Relaxed structures from a DFT study of atomic O adsorbed on TiN(111), with a full layer of NH in the places of the next N

They can include metastable forms and reference structures, such as a clean host or a free molecule. Learned potentials proposed many of the starting structures, and made any amorphous part.

A slab (H12N48O13Ti48), relaxed in rev-vdW-DF2 with the first 48 atoms held:
121
Lattice="10.362 0 0 -5.181 8.9737 0 0 0 27.0378" pbc="T T F"
O 1.727 0 5.007
O 6.908 0 5.007
O -0.863 1.496 5.007
O 4.317 1.496 5.007
O 1.727 2.991 5.007
O 6.908 2.991 5.007
O -0.863 4.487 5.007
O 4.317 4.487 5.007
O -3.454 5.982 5.007
O 1.727 5.982 5.007
O -0.863 7.479 5.007
O 4.317 7.479 5.007
Ti 3.454 0 5.958
Ti 8.635 0 5.958
Ti 0.863 1.496 5.958
Ti 6.045 1.496 5.958
Ti -1.727 2.991 5.958
Ti 3.454 2.991 5.958
Ti 0.863 4.487 5.958
Ti 6.045 4.487 5.958
Ti -1.727 5.982 5.958
Ti 3.454 5.982 5.958
Ti -4.317 7.479 5.958
Ti 0.863 7.479 5.958
N 0 0 7.18
N 5.181 0 7.18
N 2.591 1.496 7.18
N 7.772 1.496 7.18
N 0 2.991 7.18
N 5.181 2.991 7.18
N -2.591 4.487 7.18
N 2.591 4.487 7.18
N 0 5.982 7.18
N 5.181 5.982 7.18
N -2.591 7.479 7.18
N 2.591 7.479 7.18
Ti 1.727 0 8.401
Ti 6.908 0 8.401
Ti -0.863 1.496 8.401
Ti 4.317 1.496 8.401
Ti 1.727 2.991 8.401
Ti 6.908 2.991 8.401
Ti -0.863 4.487 8.401
Ti 4.317 4.487 8.401
Ti -3.454 5.982 8.401
Ti 1.727 5.982 8.401
Ti -0.863 7.479 8.401
Ti 4.317 7.479 8.401
N 0.864 1.487 9.626
N 6.045 1.497 9.621
N -1.721 2.982 9.612
N 3.461 3.004 9.611
N 0.864 4.488 9.621
N 6.045 4.496 9.626
N -1.734 5.989 9.626
N 3.461 5.988 9.626
N -4.317 7.479 9.629
N 0.852 7.479 9.612
N -1.734 8.97 9.626
N 3.463 8.971 9.626
Ti 2.612 1.533 10.818
Ti 7.783 1.491 10.841
Ti 0.001 2.981 10.84
Ti 5.182 3.005 10.841
Ti -2.57 4.456 10.817
Ti 2.601 4.495 10.841
Ti -0.01 5.99 10.841
Ti 2.553 7.48 10.817
Ti -0.01 8.97 10.839
Ti 5.205 6.024 10.9
Ti -2.63 7.481 10.897
Ti -5.158 8.941 10.897
N 1.742 0.027 12.056
N -0.859 1.492 12.061
N 4.312 1.494 12.056
N 1.728 2.986 12.056
N 6.91 3 12.056
N -0.868 4.492 12.057
N 4.322 4.494 12.061
N -3.437 5.957 12.055
N 1.734 5.989 12.056
N -0.869 7.48 12.061
N 4.287 7.481 12.055
N 1.733 8.972 12.057
Ti 0.877 1.456 13.276
Ti 6.049 1.499 13.286
Ti -1.721 2.991 13.308
Ti 3.459 3.001 13.311
Ti 0.864 4.492 13.286
Ti 6.058 4.535 13.278
Ti -1.769 6.001 13.276
Ti 3.488 6.019 13.278
Ti 0.86 7.484 13.308
Ti 3.491 8.947 13.276
Ti -1.768 8.966 13.276
N 5.195 0.01 14.355
N 2.596 1.505 14.368
N 7.76 1.506 14.355
N 0.001 3.009 14.355
N 5.181 2.98 14.354
N -2.586 4.482 14.367
N 2.58 4.481 14.354
N 0.014 5.978 14.354
N 2.584 7.48 14.367
N -0.09 0.161 14.54
N 5.092 5.829 14.537
N -2.407 7.481 14.54
Ti -4.316 7.482 15.126
H 5.174 0.053 15.378
H -0.377 0.655 15.393
H 2.577 1.473 15.391
H 7.723 1.459 15.377
H 0.049 3.013 15.378
H 5.232 2.962 15.377
H 2.539 4.516 15.377
H 7.757 4.504 15.391
H 4.805 5.332 15.389
H -0.008 5.923 15.377
H -1.836 7.48 15.393
H 2.612 7.475 15.391
O -4.316 7.48 16.776

A slab (H12N48O13Ti48), relaxed in vdW-DF2 with the first 48 atoms held:
121
Lattice="10.6041 0 0 -5.3021 9.1834 0 0 0 27.6696" pbc="T T F"
O 1.768 0 5.124
O 7.069 0 5.124
O -0.883 1.531 5.124
O 4.418 1.531 5.124
O 1.768 3.061 5.124
O 7.069 3.061 5.124
O -0.883 4.592 5.124
O 4.418 4.592 5.124
O -3.535 6.122 5.124
O 1.768 6.122 5.124
O -0.883 7.653 5.124
O 4.418 7.653 5.124
Ti 3.534 0 6.098
Ti 8.837 0 6.098
Ti 0.883 1.531 6.098
Ti 6.186 1.531 6.098
Ti -1.768 3.061 6.098
Ti 3.534 3.061 6.098
Ti 0.883 4.592 6.098
Ti 6.186 4.592 6.098
Ti -1.768 6.122 6.098
Ti 3.534 6.122 6.098
Ti -4.418 7.653 6.098
Ti 0.883 7.653 6.098
N 0 0 7.348
N 5.302 0 7.348
N 2.651 1.531 7.348
N 7.953 1.531 7.348
N 0 3.061 7.348
N 5.302 3.061 7.348
N -2.651 4.592 7.348
N 2.651 4.592 7.348
N 0 6.122 7.348
N 5.302 6.122 7.348
N -2.651 7.653 7.348
N 2.651 7.653 7.348
Ti 1.768 0 8.597
Ti 7.069 0 8.597
Ti -0.883 1.531 8.597
Ti 4.418 1.531 8.597
Ti 1.768 3.061 8.597
Ti 7.069 3.061 8.597
Ti -0.883 4.592 8.597
Ti 4.418 4.592 8.597
Ti -3.535 6.122 8.597
Ti 1.768 6.122 8.597
Ti -0.883 7.653 8.597
Ti 4.418 7.653 8.597
N 0.885 1.522 9.848
N 6.186 1.532 9.845
N -1.76 3.05 9.834
N 3.543 3.075 9.834
N 0.884 4.593 9.845
N 6.188 4.6 9.848
N -1.775 6.127 9.848
N 3.541 6.128 9.848
N 0.871 7.654 9.834
N -1.775 9.18 9.848
N 3.542 9.18 9.848
N -4.418 7.654 9.852
Ti 7.969 1.522 11.092
Ti 2.679 1.579 11.065
Ti 0.002 3.045 11.09
Ti 5.304 3.08 11.092
Ti -2.625 4.549 11.064
Ti 2.666 4.603 11.092
Ti -0.015 6.132 11.092
Ti 2.6 7.654 11.064
Ti -0.016 9.178 11.09
Ti 5.332 6.175 11.167
Ti -2.705 7.656 11.164
Ti -5.273 9.138 11.164
N 1.791 0.042 12.325
N -0.879 1.525 12.339
N 4.414 1.532 12.331
N 1.77 3.058 12.331
N 7.073 3.067 12.331
N -0.888 4.593 12.332
N 4.423 4.6 12.339
N -3.51 6.082 12.324
N 1.77 6.128 12.331
N -0.891 7.654 12.339
N 4.371 7.654 12.324
N 1.771 9.18 12.332
Ti 0.897 1.479 13.583
Ti 6.19 1.533 13.6
Ti -1.761 3.06 13.633
Ti 3.54 3.07 13.637
Ti 0.883 4.597 13.6
Ti 6.2 4.651 13.585
Ti -1.822 6.147 13.584
Ti 3.578 6.164 13.585
Ti 0.879 7.658 13.633
Ti 3.583 9.149 13.584
Ti -1.819 9.169 13.582
N 5.316 0.008 14.664
N 2.656 1.539 14.678
N 7.943 1.54 14.664
N 5.301 3.048 14.664
N -0.001 3.078 14.664
N -2.647 4.586 14.678
N 2.64 4.585 14.664
N 0.012 6.118 14.664
N 2.644 7.654 14.678
N -0.08 0.146 14.865
N 5.221 5.982 14.862
N -2.486 7.657 14.864
Ti -4.417 7.655 15.499
H 5.29 0.053 15.682
H -0.366 0.641 15.712
H 2.64 1.512 15.697
H 7.912 1.49 15.682
H 5.355 3.039 15.682
H 0.052 3.078 15.682
H 2.605 4.627 15.683
H 7.943 4.606 15.697
H 4.934 5.485 15.709
H -0.015 6.067 15.682
H -1.914 7.656 15.711
H 2.668 7.652 15.697
O -4.417 7.654 17.169

A slab (H12N48O13Ti48), relaxed in RPBE with the first 48 atoms held:
121
Lattice="10.4686 0 0 -5.2343 9.066 0 0 0 27.3159" pbc="T T F"
O 1.745 0 5.059
O 6.979 0 5.059
O -0.872 1.512 5.059
O 4.361 1.512 5.059
O 1.745 3.022 5.059
O 6.979 3.022 5.059
O -0.872 4.533 5.059
O 4.361 4.533 5.059
O -3.489 6.044 5.059
O 1.745 6.044 5.059
O -0.872 7.555 5.059
O 4.361 7.555 5.059
Ti 3.489 0 6.02
Ti 8.724 0 6.02
Ti 0.872 1.512 6.02
Ti 6.107 1.512 6.02
Ti -1.745 3.022 6.02
Ti 3.489 3.022 6.02
Ti 0.872 4.533 6.02
Ti 6.107 4.533 6.02
Ti -1.745 6.044 6.02
Ti 3.489 6.044 6.02
Ti -4.361 7.555 6.02
Ti 0.872 7.555 6.02
N 0 0 7.254
N 5.234 0 7.254
N 2.617 1.512 7.254
N 7.852 1.512 7.254
N 0 3.022 7.254
N 5.234 3.022 7.254
N -2.617 4.533 7.254
N 2.617 4.533 7.254
N 0 6.044 7.254
N 5.234 6.044 7.254
N -2.617 7.555 7.254
N 2.617 7.555 7.254
Ti 1.745 0 8.487
Ti 6.979 0 8.487
Ti -0.872 1.512 8.487
Ti 4.361 1.512 8.487
Ti 1.745 3.022 8.487
Ti 6.979 3.022 8.487
Ti -0.872 4.533 8.487
Ti 4.361 4.533 8.487
Ti -3.489 6.044 8.487
Ti 1.745 6.044 8.487
Ti -0.872 7.555 8.487
Ti 4.361 7.555 8.487
N 0.873 1.503 9.723
N 6.107 1.512 9.719
N -1.738 3.012 9.71
N 3.497 3.035 9.71
N 0.873 4.535 9.719
N 6.108 4.541 9.724
N -1.751 6.05 9.723
N 3.496 6.05 9.724
N -4.361 7.556 9.728
N 0.861 7.556 9.71
N -1.752 9.063 9.723
N 3.497 9.063 9.723
Ti 2.64 1.552 10.928
Ti -2.595 4.499 10.927
Ti 2.576 7.557 10.927
Ti 7.865 1.505 10.952
Ti 0.002 3.01 10.95
Ti 5.236 3.038 10.952
Ti 2.63 4.543 10.952
Ti -0.012 6.053 10.952
Ti 5.26 6.088 11.015
Ti -2.66 7.559 11.012
Ti -5.21 9.031 11.012
Ti -0.012 9.062 10.95
N 1.762 0.031 12.176
N -0.867 1.505 12.184
N 4.357 1.51 12.177
N 1.746 3.017 12.177
N 6.981 3.031 12.177
N -0.877 4.538 12.178
N 4.367 4.543 12.184
N -3.47 6.015 12.175
N 1.751 6.05 12.177
N -0.88 7.557 12.184
N 4.327 7.557 12.175
N 1.751 9.064 12.178
Ti 0.886 1.469 13.41
Ti 6.112 1.514 13.422
Ti -1.738 3.021 13.447
Ti 3.495 3.032 13.45
Ti 0.872 4.539 13.422
Ti 6.121 4.584 13.413
Ti -1.791 6.065 13.412
Ti 3.526 6.082 13.413
Ti 0.868 7.561 13.447
Ti 3.53 9.037 13.412
Ti -1.788 9.057 13.41
N 5.25 0.01 14.493
N 2.623 1.521 14.504
N 7.84 1.523 14.493
N 0 3.041 14.493
N 5.233 3.009 14.492
N -2.613 4.529 14.505
N 2.606 4.526 14.492
N 0.015 6.04 14.493
N 2.611 7.557 14.504
N -0.084 0.153 14.688
N 5.15 5.898 14.687
N -2.443 7.559 14.688
Ti -4.36 7.559 15.316
H 5.228 0.055 15.512
H -0.377 0.659 15.529
H 2.605 1.489 15.524
H 7.804 1.475 15.512
H 0.05 3.045 15.513
H 5.283 2.992 15.512
H 7.839 4.548 15.525
H 2.566 4.56 15.512
H 4.856 5.39 15.526
H -0.008 5.985 15.512
H -1.858 7.558 15.529
H 2.635 7.552 15.525
O -4.359 7.559 16.97
